Relaxed crystal structures

C4H6O2N4 (Cmcm), relaxed in r2SCAN+rVV10:
{"group": "Cmcm", "cell": {"a": 7.403, "b": 6.997, "c": 10.548}, "sites": [["C", "8f", 0, 0.2019, 0.0679], ["C", "8g", 0.1057, 0.0508, 0.25], ["H", "8g", 0.1655, 0.9088, 0.25], ["H", "16h", 0.2231, 0.3377, 0.5974], ["O", "8f", 0, 0.2801, 0.5381], ["N", "16h", 0.1493, 0.1519, 0.1345]]}

C6H12O8·H2O (C2/c), relaxed in r2SCAN+rVV10:
{"group": "C2/c", "cell": {"a": 7.261, "b": 9.096, "c": 13.699, "beta": 92.72}, "sites": [["C", "8f", 0.057, 0.042, 0.401], ["C", "8f", 0.1437, 0.0137, 0.0777], ["C", "8f", 0.1838, 0.0455, 0.9715], ["H", "8f", 0.0279, 0.4967, 0.8321], ["H", "8f", 0.0669, 0.2643, 0.6692], ["H", "8f", 0.0814, 0.0114, 0.3257], ["H", "8f", 0.083, 0.1595, 0.4099], ["H", "8f", 0.1111, 0.3101, 0.2578], ["H", "8f", 0.1645, 0.1634, 0.9601], ["H", "8f", 0.1723, 0.4804, 0.04], ["O", "4e", 0, 0.3705, 0.25], ["O", "8f", 0.0607, 0.4075, 0.8717], ["O", "8f", 0.1543, 0.1839, 0.6872], ["O", "8f", 0.1995, 0.1341, 0.5904], ["O", "8f", 0.244, 0.106, 0.1453]]}

C6H12O8·H2O (P-1), relaxed in r2SCAN+rVV10:
{"group": "P-1", "cell": {"a": 7.26, "b": 7.413, "c": 10.218, "alpha": 83.91, "beta": 66.53, "gamma": 57.24}, "sites": [["C", "2i", 0.1256, 0.1082, -0.0094], ["C", "2i", 0.869, 0.2378, 0.9988], ["C", "2i", 0.7379, 0.128, 0.0762], ["O", "2i", 0.2604, 0.1884, 0.898], ["O", "2i", 0.1223, 0.1113, 0.13], ["O", "2i", 0.7491, 0.449, 0.0718], ["O", "2i", 0.508, 0.2494, 1.0716], ["H", "2i", 0.8791, 0.2477, 0.8889], ["H", "2i", 0.7153, 0.1266, 0.1887], ["H", "2i", 0.1946, 0.3366, 0.9353], ["H", "2i", 0.6276, 0.5507, 0.0361], ["H", "2i", 0.4428, 0.1595, 1.0964], ["H", "2i", 0.0548, 0.2612, 0.1684], ["C", "2i", 0.1238, 0.0939, 0.5183], ["C", "2i", 0.8792, 0.2363, 0.5109], ["C", "2i", 0.7359, 0.1328, 0.5658], ["O", "2i", 0.2667, 0.1771, 0.4533], ["O", "2i", 0.0996, 0.0841, 0.6627], ["O", "2i", 0.7576, 0.4419, 0.5918], ["O", "2i", 0.5175, 0.2699, 0.5496], ["H", "2i", 0.9084, 0.2577, 0.3982], ["H", "2i", 0.6975, 0.1157, 0.6802], ["H", "2i", 0.1701, 0.3349, 0.471], ["H", "2i", 0.6168, 0.538, 0.5705], ["H", "2i", 0.4565, 0.184, 0.5421], ["H", "2i", 0.0174, 0.0122, 0.7144], ["O", "2i", 0.0043, 0.4812, 0.2556], ["H", "2i", -0.1172, 0.6255, 0.249], ["H", "2i", 0.1299, 0.4924, 0.2578]]}

C6O3N6 (P63/m), relaxed in r2SCAN+rVV10:
{"group": "P6_3/m", "cell": {"a": 9.222, "c": 5.189}, "sites": [["C", "6h", 0.4526, 0.6319, 0.25], ["C", "6h", 0.7287, 0.6834, 0.25], ["N", "6h", 0.4972, 0.7939, 0.25], ["N", "6h", 0.5769, 0.5915, 0.25], ["O", "6h", 0.8734, 0.7513, 0.25]]}

C5H8O5N2 (P-1), relaxed in r2SCAN+rVV10:
{"group": "P-1", "cell": {"a": 6.292, "b": 7.448, "c": 7.753, "alpha": 72.41, "beta": 80.93, "gamma": 76.26}, "sites": [["C", "2i", 0.0631, 0.3199, 0.344], ["C", "2i", 0.1736, 0.6779, 0.586], ["C", "2i", 0.3042, 0.3477, 0.7957], ["C", "2i", 0.3049, 0.7985, 0.8969], ["C", "2i", 0.3233, 0.5575, 0.7366], ["H", "2i", 0.1397, 0.7804, 0.1471], ["H", "2i", 0.2046, 0.823, 0.5373], ["H", "2i", 0.2097, 0.6118, 0.4739], ["H", "2i", 0.2146, 0.5396, 1.0128], ["H", "2i", 0.2409, 0.9918, 0.0428], ["H", "2i", 0.341, 0.1526, 0.313], ["H", "2i", 0.3622, 0.1234, 0.7092], ["H", "2i", 0.4933, 0.5626, 0.6801], ["O", "2i", 0.1337, 0.4678, 0.2724], ["O", "2i", 0.1856, 0.1466, 0.3644], ["O", "2i", 0.2474, 0.2651, 0.9519], ["O", "2i", 0.3586, 0.2675, 0.6614], ["O", "2i", 0.3971, 0.9027, 0.7584], ["N", "2i", 0.2381, 0.854, 0.0496], ["N", "2i", 0.2732, 0.6272, 0.896]]}
